Relaxed structures: Pm-3n V3Sn(100) on Pnma TiSi(210)

2 cells of V3Sn(100) on 1 of TiSi(210), with [010] along [001]; the film is strained by +1.2% and −1.2% in the plane and +0.2% along its normal. The learned potential PET-MAD placed the film on the substrate, for up to three pairs of terminations. DFT then relaxed up to 6 Å on each side of the interface, with the rest of the substrate held and the rest of the film rigid, and the same atoms of each slab alone.

The interface (20 Si, 10 Sn, 20 Ti and 30 V atoms), relaxed in r2SCAN+rVV10:
80
Lattice="4.9881 0 0 0 9.7399 0 0 0 38.4" pbc="T T F"
Si 0.737 1.668 7.683
Si 1.755 6.538 7.682
Ti 1.88 4.033 8.122
Ti 0.613 8.901 8.12
Si 4.323 3.433 8.396
Si 3.159 8.303 8.394
Ti 3.141 1.139 8.539
Ti 4.34 6.01 8.541
Si 0.66 4.338 10.265
Si 1.832 9.208 10.264
Ti 0.654 1.777 10.351
Ti 1.839 6.647 10.351
Ti 3.108 3.752 10.862
Ti 4.372 8.623 10.862
Si 3.243 1.203 11.041
Si 4.238 6.073 11.042
Si 1.772 2.121 12.657
Si 0.722 6.991 12.657
Ti 0.639 4.425 12.803
Ti 1.855 9.295 12.803
Ti 4.349 1.549 13.294
Ti 3.133 6.419 13.294
Si 3.211 3.861 13.452
Si 4.271 8.731 13.453
Si 1.75 4.788 15.124
Si 0.744 9.658 15.124
Ti 1.898 2.216 15.17
Ti 0.596 7.086 15.17
Si 4.301 1.674 15.846
Ti 4.314 4.26 15.769
Si 3.181 6.544 15.846
Ti 3.168 9.13 15.769
Si 0.773 2.723 17.356
Si 1.72 7.593 17.356
Ti 0.719 0.187 17.777
Ti 1.774 5.057 17.777
Ti 3.203 2.027 18.085
Ti 4.278 6.897 18.085
Si 4.258 4.385 18.459
Si 3.223 9.255 18.459
V 1.005 2.748 19.668
V 1.487 7.619 19.668
V 4.91 0.452 20.542
V 2.57 5.322 20.544
V 2.255 0.363 20.595
V 0.237 5.233 20.595
Sn 3.553 2.8 20.808
Sn 3.927 7.67 20.807
V 1.092 2.8 21.96
V 1.401 7.669 21.96
Sn 1.189 0.36 23.154
V 3.698 1.573 23.229
V 3.8 4.005 23.238
Sn 1.301 5.23 23.154
V 3.779 6.443 23.228
V 3.678 8.876 23.238
V 1.249 2.794 24.447
V 1.241 7.664 24.447
V 0.012 0.355 25.661
V 2.479 0.355 25.661
Sn 3.739 2.79 25.661
V 0.012 5.225 25.661
V 2.479 5.225 25.661
Sn 3.739 7.66 25.661
V 1.245 2.775 26.873
V 1.245 7.645 26.873
Sn 1.242 0.34 28.027
Sn 1.242 5.209 28.027
V 3.733 1.545 28.164
V 3.734 4.002 28.207
V 3.733 6.415 28.164
V 3.734 8.872 28.207
V 1.24 2.771 29.439
V 1.24 7.64 29.439
V 0.065 0.287 30.383
V 2.414 0.285 30.386
V 0.065 5.157 30.383
V 2.414 5.155 30.386
Sn 3.732 2.722 30.787
Sn 3.732 7.592 30.787

The strained slab of Pm-3n V3Sn(100) alone (10 Sn and 30 V atoms), relaxed in r2SCAN+rVV10:
40
Lattice="4.9881 0 0 0 9.7399 0 0 0 25.6" pbc="T T F"
V 1.244 1.812 7.149
V 1.244 8.626 7.149
Sn 3.739 2.809 8.019
Sn 3.738 7.628 8.023
V 2.495 0.349 8.521
V 4.982 0.349 8.521
V 0.044 5.218 8.492
V 2.446 5.216 8.492
V 1.245 2.839 9.384
V 1.245 7.598 9.384
V 3.739 1.582 10.711
V 3.739 4.017 10.691
V 3.739 6.427 10.697
V 3.739 8.861 10.709
Sn 1.245 0.35 10.863
Sn 1.245 5.22 10.86
V 1.245 2.775 12.03
V 1.245 7.662 12.031
V 0.012 0.364 13.234
V 2.479 0.364 13.234
Sn 3.74 2.799 13.234
V 0.012 5.234 13.234
V 2.479 5.234 13.234
Sn 3.74 7.668 13.234
V 1.245 2.784 14.447
V 1.245 7.654 14.447
Sn 1.242 0.348 15.6
Sn 1.242 5.218 15.6
V 3.734 1.554 15.737
V 3.734 6.423 15.737
V 3.735 4.01 15.78
V 3.735 8.88 15.78
V 1.24 2.779 17.012
V 1.24 7.649 17.012
V 0.065 0.296 17.956
V 2.414 0.293 17.959
V 0.065 5.166 17.956
V 2.414 5.163 17.959
Sn 3.733 2.73 18.36
Sn 3.733 7.6 18.36

The interface (20 Si, 10 Sn, 20 Ti and 30 V atoms), relaxed in r2SCAN+rVV10:
80
Lattice="4.9881 0 0 0 9.7399 0 0 0 38.4" pbc="T T F"
Si 0.737 1.668 7.593
Si 1.755 6.538 7.592
Ti 1.88 4.033 8.032
Ti 0.613 8.901 8.031
Si 4.323 3.433 8.306
Si 3.159 8.303 8.305
Ti 3.141 1.139 8.449
Ti 4.34 6.01 8.452
Si 0.66 4.338 10.176
Si 1.832 9.208 10.174
Ti 0.654 1.777 10.262
Ti 1.839 6.647 10.261
Ti 3.108 3.752 10.772
Ti 4.372 8.623 10.773
Si 3.243 1.203 10.952
Si 4.238 6.073 10.952
Si 1.772 2.121 12.567
Si 0.722 6.991 12.567
Ti 0.639 4.425 12.713
Ti 1.855 9.295 12.713
Ti 4.349 1.549 13.205
Ti 3.133 6.419 13.205
Si 3.218 3.853 13.318
Si 4.265 8.723 13.319
Si 1.813 4.799 14.964
Si 0.684 9.669 14.963
Ti 1.889 2.232 15.148
Ti 0.61 7.103 15.148
Ti 4.409 4.228 15.541
Ti 3.077 9.098 15.541
Si 4.309 1.671 15.826
Si 3.179 6.541 15.825
Ti 2.146 4.696 17.466
Ti 0.36 9.566 17.466
Si 0.988 2.335 17.669
Si 1.519 7.205 17.668
Si 4.744 4.38 18.006
Si 2.75 9.251 18.007
Ti 3.451 2.051 18.298
Ti 4.044 6.92 18.295
V 1.453 0.939 19.881
V 1.056 5.81 19.881
V 0.993 3.29 20.003
V 1.515 8.161 20.002
Sn 3.428 4.527 20.129
Sn 4.069 9.396 20.129
V 3.696 2.081 21.251
V 3.816 6.95 21.251
Sn 1.214 2.027 22.441
V 4.931 4.487 22.434
Sn 1.309 6.898 22.441
V 2.577 9.357 22.437
V 2.432 4.442 22.576
V 0.086 9.312 22.574
V 3.723 2.067 23.659
V 3.788 6.936 23.659
V 1.262 0.83 24.927
V 1.257 3.286 24.931
Sn 3.753 4.493 24.93
V 1.262 5.7 24.927
V 1.257 8.156 24.931
Sn 3.753 9.363 24.93
V 3.762 2.059 26.163
V 3.762 6.929 26.163
Sn 1.268 2.058 27.345
Sn 1.268 6.928 27.345
V 2.534 4.494 27.382
V 4.986 4.493 27.377
V 2.534 9.364 27.382
V 4.986 9.363 27.377
V 3.762 2.055 28.694
V 3.762 6.925 28.694
V 1.262 1.016 29.834
V 1.262 3.094 29.843
V 1.262 5.886 29.834
V 1.262 7.964 29.843
Sn 3.758 4.49 29.956
Sn 3.758 9.36 29.956
V 3.718 2.056 30.899
V 3.718 6.926 30.899

The strained slab of Pm-3n V3Sn(100) alone (10 Sn and 30 V atoms), relaxed in r2SCAN+rVV10:
40
Lattice="4.9881 0 0 0 9.7399 0 0 0 25.6" pbc="T T F"
Sn 3.807 4.439 7.158
Sn 3.801 9.31 7.16
V 1.304 0.569 7.702
V 1.311 3.443 7.7
V 1.315 5.435 7.7
V 1.312 8.315 7.701
V 3.808 2.004 8.638
V 3.771 6.873 8.634
V 4.978 4.431 9.844
V 2.605 4.453 9.832
V 2.599 9.303 9.833
V 4.979 9.323 9.847
Sn 1.315 2.008 9.974
Sn 1.277 6.877 9.972
V 3.807 2.004 11.098
V 3.776 6.874 11.093
V 1.283 0.776 12.37
V 1.278 3.232 12.373
Sn 3.775 4.439 12.372
V 1.283 5.646 12.37
V 1.278 8.102 12.373
Sn 3.775 9.309 12.372
V 3.783 2.005 13.606
V 3.783 6.875 13.606
Sn 1.29 2.004 14.787
V 0.019 4.439 14.82
V 2.555 4.44 14.824
Sn 1.29 6.874 14.787
V 0.019 9.309 14.82
V 2.555 9.31 14.824
V 3.784 2.001 16.136
V 3.784 6.871 16.136
V 1.284 0.962 17.276
V 1.284 3.04 17.285
V 1.284 5.832 17.276
V 1.284 7.91 17.285
Sn 3.78 4.436 17.399
Sn 3.78 9.306 17.399
V 3.74 2.002 18.341
V 3.74 6.872 18.341
